Relaxed structures from a DFT study of a vacancy of O at the 180° domain wall on (10-10) in wurtzite ZnO

They can include metastable forms and reference structures, such as a clean host or a free molecule. Learned potentials proposed many of the starting structures, and made any amorphous part.

The defect with the wall at one place (O107Zn108, charge +2), relaxed in r2SCAN+rVV10:
215
Lattice="10.3901 0 0 0 9.6779 0 0.0026 1.6118 25.273" pbc="T T T"
O 2.954 2.331 0.985
Zn 4.978 2.331 0.988
O 8.148 2.331 0.988
Zn 10.172 2.33 0.989
O 2.954 5.557 0.984
Zn 4.979 5.557 0.988
O 8.149 5.557 0.987
Zn 10.173 5.558 0.989
O 2.954 8.783 0.985
Zn 4.978 8.783 0.988
O 8.149 8.783 0.988
Zn 10.173 8.784 0.987
O 0.385 0.717 1.896
Zn 2.358 0.718 1.888
O 5.579 0.718 1.899
Zn 7.552 0.718 1.891
O 0.385 3.944 1.893
Zn 2.358 3.944 1.887
O 5.579 3.944 1.897
Zn 7.552 3.944 1.889
O 0.386 7.171 1.894
Zn 2.358 7.17 1.887
O 5.579 7.17 1.897
Zn 7.552 7.17 1.889
Zn 10.147 3.943 3.747
Zn 10.147 7.171 3.748
O 2.985 0.718 3.764
Zn 4.952 0.718 3.755
O 8.179 0.718 3.769
Zn 10.147 0.718 3.75
O 2.986 3.944 3.763
Zn 4.952 3.944 3.753
O 8.181 3.945 3.766
O 2.986 7.17 3.763
Zn 4.953 7.17 3.753
O 8.181 7.169 3.767
O 0.391 2.331 4.682
Zn 2.362 2.331 4.671
O 5.585 2.332 4.689
Zn 7.554 2.333 4.674
O 0.393 5.557 4.678
Zn 2.364 5.557 4.673
O 5.586 5.557 4.687
Zn 7.556 5.557 4.677
O 0.391 8.783 4.683
Zn 2.362 8.782 4.672
O 5.585 8.782 4.689
Zn 7.554 8.781 4.674
Zn 4.956 2.334 6.531
Zn 10.149 2.331 6.519
Zn 4.959 5.557 6.529
Zn 10.151 5.557 6.513
Zn 4.956 8.78 6.531
Zn 10.149 8.782 6.52
O 2.986 2.331 6.554
O 8.181 2.335 6.559
O 2.989 5.557 6.557
O 8.183 5.557 6.563
O 2.986 8.782 6.555
O 8.181 8.778 6.56
Zn 2.355 0.718 7.449
Zn 7.543 0.718 7.441
O 0.384 0.718 7.472
O 5.577 0.718 7.48
O 0.391 3.945 7.47
Zn 2.365 3.943 7.456
O 5.58 3.945 7.488
Zn 7.548 3.946 7.462
O 0.391 7.168 7.47
Zn 2.365 7.17 7.456
O 5.58 7.168 7.488
Zn 7.548 7.167 7.463
O 2.958 0.718 9.346
Zn 4.924 0.718 9.307
O 8.165 0.718 9.342
Zn 10.125 0.718 9.289
Zn 4.931 3.961 9.317
Zn 10.149 3.973 9.284
Zn 10.149 7.141 9.284
Zn 4.931 7.152 9.317
O 2.96 3.942 9.355
O 8.183 3.942 9.361
O 2.96 7.171 9.355
O 8.183 7.171 9.361
Zn 7.499 2.327 10.204
Zn 7.499 8.786 10.204
O 0.375 2.318 10.267
Zn 2.36 2.324 10.259
O 5.549 2.331 10.261
O 0.363 5.556 10.304
Zn 2.341 5.557 10.258
O 5.565 5.557 10.291
Zn 7.531 5.557 10.257
O 0.375 8.796 10.267
Zn 2.36 8.789 10.259
O 5.549 8.782 10.261
Zn 9.987 2.647 11.941
Zn 9.987 8.466 11.94
O 2.967 2.333 12.146
O 8.122 2.314 12.137
Zn 4.979 2.395 12.106
O 2.951 5.557 12.143
Zn 4.929 5.556 12.143
O 8.191 5.556 12.138
Zn 4.979 8.718 12.106
O 2.967 8.78 12.146
O 8.122 8.798 12.137
Zn 10.164 5.557 12.172
Zn 7.471 10.395 13.044
O 0.358 3.921 13.091
Zn 2.406 3.945 13.07
O 5.538 3.958 13.082
Zn 7.545 3.972 13.065
Zn 7.545 7.141 13.065
O 0.358 7.192 13.091
Zn 2.406 7.168 13.07
O 5.538 7.155 13.082
O 5.381 10.395 13.094
Zn 2.951 10.395 13.16
O 2.417 3.942 15.017
O 7.624 3.943 15.01
O 2.417 7.171 15.017
O 7.624 7.17 15.01
O 2.421 10.395 14.99
O 7.612 10.395 14.981
Zn 0.407 3.956 15.073
Zn 5.6 3.952 15.058
Zn 0.407 7.157 15.072
Zn 5.6 7.161 15.058
Zn 5.61 10.395 15.086
Zn 0.565 10.395 15.445
O 5.001 2.333 15.949
Zn 8.195 2.329 15.935
O 4.99 5.557 15.948
O 5.001 8.78 15.949
Zn 8.195 8.784 15.935
O 10.182 2.343 15.956
Zn 3.053 2.377 15.975
Zn 3.023 5.557 15.951
Zn 8.206 5.556 15.951
O 10.183 5.556 15.951
Zn 3.053 8.736 15.975
O 10.182 8.77 15.956
O 2.375 2.322 17.791
Zn 5.63 2.332 17.847
O 7.596 2.328 17.789
Zn 0.424 5.556 17.84
O 2.389 5.556 17.797
Zn 5.611 5.556 17.838
O 7.577 5.556 17.796
O 2.375 8.79 17.791
Zn 5.63 8.78 17.847
O 7.596 8.784 17.789
Zn 0.411 2.361 17.894
Zn 0.411 8.751 17.894
O 4.977 3.94 18.73
O 10.164 3.962 18.749
O 4.977 7.173 18.73
O 10.164 7.151 18.749
O 4.982 10.395 18.727
O 10.178 10.395 18.725
Zn 3.01 3.945 18.753
Zn 8.191 3.948 18.752
Zn 3.01 7.168 18.753
Zn 8.191 7.164 18.752
Zn 3.016 10.395 18.756
Zn 8.203 10.395 18.752
Zn 0.405 3.95 20.635
O 2.374 3.942 20.591
Zn 5.598 3.943 20.619
O 7.568 3.943 20.594
Zn 0.404 7.163 20.635
O 2.374 7.171 20.591
Zn 5.598 7.169 20.619
O 7.568 7.17 20.595
Zn 0.406 10.395 20.624
O 2.376 10.395 20.591
Zn 5.602 10.395 20.618
O 7.573 10.395 20.591
Zn 3.006 2.33 21.534
O 4.972 2.329 21.52
Zn 8.198 2.331 21.534
O 10.166 2.329 21.52
Zn 3.004 5.556 21.532
O 4.97 5.556 21.52
Zn 8.195 5.556 21.535
O 10.162 5.556 21.534
Zn 3.006 8.783 21.534
O 4.972 8.784 21.52
Zn 8.198 8.782 21.534
O 10.166 8.783 21.52
Zn 0.4 2.33 23.404
O 2.373 2.33 23.384
Zn 5.595 2.33 23.402
O 7.568 2.33 23.386
Zn 0.4 5.556 23.413
O 2.373 5.556 23.384
Zn 5.594 5.556 23.403
O 7.566 5.556 23.387
Zn 0.399 8.783 23.404
O 2.373 8.782 23.384
Zn 5.595 8.783 23.402
O 7.568 8.783 23.386
Zn 2.972 3.943 24.3
O 4.996 3.942 24.298
Zn 8.164 3.943 24.302
O 10.19 3.941 24.3
Zn 2.972 7.17 24.299
O 4.996 7.17 24.298
Zn 8.165 7.169 24.301
O 10.19 7.171 24.3
Zn 2.972 10.395 24.3
O 4.996 10.395 24.299
Zn 8.165 10.395 24.302
O 10.19 10.395 24.298

The defect with the wall at one place (O107Zn108, charge +2), relaxed in r2SCAN+rVV10:
215
Lattice="10.3901 0 0 0 9.6779 0 0.0026 1.6118 25.273" pbc="T T T"
O 2.965 2.33 0.984
Zn 4.989 2.33 0.992
O 8.159 2.33 0.985
Zn 10.183 2.329 0.988
O 2.965 5.557 0.984
Zn 4.989 5.557 0.991
O 8.159 5.557 0.985
Zn 10.184 5.558 0.988
O 2.965 8.783 0.983
Zn 4.989 8.783 0.99
O 8.16 8.783 0.985
Zn 10.184 8.784 0.985
O 0.392 0.717 1.898
Zn 2.365 0.717 1.883
O 5.587 0.717 1.903
Zn 7.56 0.717 1.886
O 0.392 3.943 1.895
Zn 2.365 3.944 1.881
O 5.587 3.944 1.901
Zn 7.56 3.944 1.884
O 0.392 7.171 1.896
Zn 2.365 7.171 1.881
O 5.588 7.17 1.901
Zn 7.56 7.17 1.885
Zn 10.144 0.718 3.748
Zn 10.145 3.942 3.744
Zn 10.145 7.172 3.745
O 2.984 0.718 3.763
Zn 4.951 0.718 3.754
O 8.178 0.718 3.769
O 2.985 3.943 3.761
Zn 4.951 3.944 3.752
O 8.179 3.945 3.767
O 2.985 7.171 3.761
Zn 4.952 7.17 3.752
O 8.179 7.169 3.767
O 0.385 2.331 4.684
Zn 2.356 2.331 4.665
O 5.579 2.331 4.691
Zn 7.549 2.332 4.671
O 0.387 5.557 4.678
Zn 2.358 5.557 4.663
O 5.581 5.557 4.689
Zn 7.551 5.557 4.673
O 0.385 8.783 4.685
Zn 2.356 8.783 4.666
O 5.579 8.782 4.691
Zn 7.549 8.781 4.672
Zn 4.942 2.333 6.529
Zn 10.134 2.33 6.517
O 2.976 5.557 6.548
Zn 4.947 5.557 6.526
Zn 10.135 5.557 6.507
Zn 4.942 8.78 6.529
Zn 10.134 8.784 6.518
O 2.972 2.33 6.552
O 8.166 2.334 6.561
O 8.168 5.557 6.565
O 2.972 8.783 6.552
O 8.166 8.779 6.562
Zn 2.334 0.718 7.442
Zn 7.525 0.718 7.444
Zn 2.346 3.946 7.444
Zn 2.346 7.167 7.444
O 0.363 0.718 7.479
O 5.558 0.718 7.483
O 0.372 3.946 7.468
O 5.562 3.945 7.488
Zn 7.53 3.945 7.461
O 0.372 7.167 7.468
O 5.562 7.169 7.488
Zn 7.53 7.168 7.462
O 2.931 0.718 9.341
Zn 4.9 0.718 9.306
O 8.133 0.718 9.349
Zn 10.093 0.718 9.292
O 2.937 3.949 9.343
Zn 4.908 3.96 9.315
Zn 10.118 3.972 9.277
Zn 10.118 7.141 9.277
O 2.937 7.164 9.343
Zn 4.908 7.153 9.315
O 8.153 3.939 9.363
O 8.153 7.174 9.364
Zn 2.328 2.334 10.233
Zn 7.467 2.326 10.218
Zn 2.328 8.779 10.233
Zn 7.467 8.787 10.218
O 0.345 2.321 10.268
O 5.513 2.332 10.268
O 0.331 5.556 10.302
Zn 2.311 5.557 10.253
O 5.54 5.557 10.289
Zn 7.508 5.557 10.262
O 0.345 8.792 10.268
O 5.513 8.781 10.268
Zn 9.946 2.664 11.936
Zn 9.946 8.449 11.936
O 2.922 2.343 12.126
O 8.09 2.325 12.142
Zn 4.943 2.372 12.116
O 2.913 5.556 12.136
Zn 4.886 5.556 12.128
O 8.151 5.556 12.144
Zn 4.943 8.741 12.116
O 2.922 8.77 12.126
O 8.09 8.787 12.142
Zn 10.119 5.556 12.162
O 0.344 3.926 13.102
Zn 2.328 3.953 13.082
O 5.514 3.955 13.086
Zn 7.466 3.974 13.085
Zn 7.466 7.138 13.085
O 0.344 7.187 13.102
Zn 2.328 7.16 13.082
O 5.514 7.157 13.086
Zn 2.774 10.395 13.075
O 5.471 10.395 13.086
Zn 7.459 10.395 13.077
O 2.951 3.944 14.928
O 8.15 3.944 14.916
O 2.951 7.168 14.928
O 8.15 7.168 14.916
O 8.131 10.395 14.93
Zn 4.924 3.959 14.978
Zn 10.113 3.954 14.996
Zn 4.924 7.153 14.978
Zn 10.113 7.158 14.996
O 2.947 10.395 14.956
Zn 4.964 10.395 15.025
Zn 9.968 10.395 15.456
O 5.519 2.344 15.881
O 0.367 2.352 15.884
Zn 2.404 2.35 15.888
Zn 7.522 2.368 15.86
O 0.353 5.556 15.867
Zn 2.382 5.556 15.872
O 5.549 5.556 15.871
Zn 7.571 5.556 15.867
Zn 7.522 8.744 15.86
O 0.367 8.76 15.884
Zn 2.404 8.762 15.888
O 5.519 8.768 15.881
O 2.454 2.333 17.82
O 7.636 2.328 17.795
O 2.434 5.556 17.81
O 7.638 5.556 17.803
O 2.454 8.779 17.82
O 7.636 8.783 17.795
Zn 5.611 2.335 17.875
Zn 0.458 2.36 17.917
Zn 0.414 5.556 17.857
Zn 5.615 5.556 17.856
Zn 0.458 8.751 17.917
Zn 5.611 8.776 17.875
O 5.014 3.949 18.746
Zn 8.225 3.942 18.74
O 5.014 7.163 18.746
Zn 8.225 7.169 18.74
O 5.018 10.395 18.743
Zn 8.227 10.395 18.738
O 10.207 10.395 18.71
Zn 3.048 3.956 18.754
O 10.198 3.955 18.752
Zn 3.047 7.155 18.754
O 10.198 7.156 18.753
Zn 3.052 10.395 18.755
O 2.409 3.944 20.596
Zn 5.639 3.944 20.635
O 7.605 3.942 20.591
Zn 0.442 3.95 20.641
Zn 0.442 7.161 20.641
O 2.409 7.167 20.596
Zn 5.639 7.167 20.635
O 7.605 7.169 20.591
Zn 0.437 10.394 20.621
O 2.404 10.394 20.591
Zn 5.644 10.394 20.634
O 7.611 10.394 20.586
Zn 3.035 2.329 21.532
O 5.002 2.329 21.523
Zn 8.23 2.331 21.53
O 10.198 2.327 21.517
Zn 3.036 5.555 21.538
O 5.002 5.556 21.529
Zn 8.227 5.555 21.531
O 10.193 5.556 21.535
Zn 3.035 8.782 21.532
O 5.002 8.783 21.523
Zn 8.23 8.78 21.53
O 10.198 8.784 21.517
Zn 0.424 2.328 23.403
O 2.397 2.329 23.382
Zn 5.619 2.329 23.407
O 7.592 2.329 23.38
Zn 0.424 5.555 23.417
O 2.397 5.555 23.387
Zn 5.62 5.555 23.412
O 7.592 5.555 23.384
Zn 0.424 8.783 23.404
O 2.397 8.782 23.382
Zn 5.619 8.781 23.407
O 7.592 8.782 23.38
Zn 2.993 3.941 24.298
O 5.018 3.941 24.303
Zn 8.186 3.942 24.298
O 10.211 3.938 24.3
Zn 2.993 7.17 24.298
O 5.018 7.17 24.303
Zn 8.186 7.169 24.297
O 10.211 7.172 24.3
Zn 2.993 10.395 24.296
O 5.018 10.395 24.302
Zn 8.185 10.394 24.297
O 10.21 10.395 24.298
